Relaxed structures from a DFT study of these cases:
- bulk tetragonal (P4mm) BaTiO3; stress-free
- bulk cubic perovskite SrRuO3; stress-free
- a shorted capacitor of tetragonal (P4mm) BaTiO3 (001) between RuO2-ended SrRuO3(001) electrodes; 9 cation planes thick, ending in BaO, cubic perovskite SrRuO3 strained to fit the film, abrupt single-domain model

They can include metastable forms, forms that only their symmetry keeps from distorting, and reference structures, such as a clean host or a free molecule. Many lattices were held, and may come from another functional. Learned potentials proposed many of the starting structures, and made any amorphous part.

A periodic stack of film and electrode (5 Ba, 24 O, 4 Ru, 3 Sr and 4 Ti atoms), relaxed in r2SCAN+rVV10 with its third lattice vector free:
40
Lattice="3.9652 0 0 0 3.9652 0 0 0 31.6291" pbc="T T T"
Ba 0 0 0.01
O 1.983 1.983 0.045
O 1.983 0 2.011
O 0 1.983 2.011
Ti 1.983 1.983 2.022
Ba 0 0 4.01
O 1.983 1.983 4.005
O 1.983 0 6.005
O 0 1.983 6.005
Ti 1.983 1.983 6.012
Ba 0 0 8.003
O 1.983 1.983 7.998
O 1.983 0 9.997
O 0 1.983 9.997
Ti 1.983 1.983 10.005
Ba 0 0 11.998
O 1.983 1.983 11.992
O 1.983 0 13.995
O 0 1.983 13.995
Ti 1.983 1.983 13.998
Ba 0 0 16.007
O 1.983 1.983 15.963
O 1.983 0 18.045
O 0 1.983 18.045
Ru 1.983 1.983 17.982
Sr 0 0 19.951
O 1.983 1.983 19.961
O 1.983 0 21.9
O 0 1.983 21.9
Ru 1.983 1.983 21.893
Sr 0 0 23.824
O 1.983 1.983 23.821
O 1.983 0 25.742
O 0 1.983 25.742
Ru 1.983 1.983 25.75
Sr 0 0 27.698
O 1.983 1.983 27.682
O 1.983 0 29.596
O 0 1.983 29.596
Ru 1.983 1.983 29.666
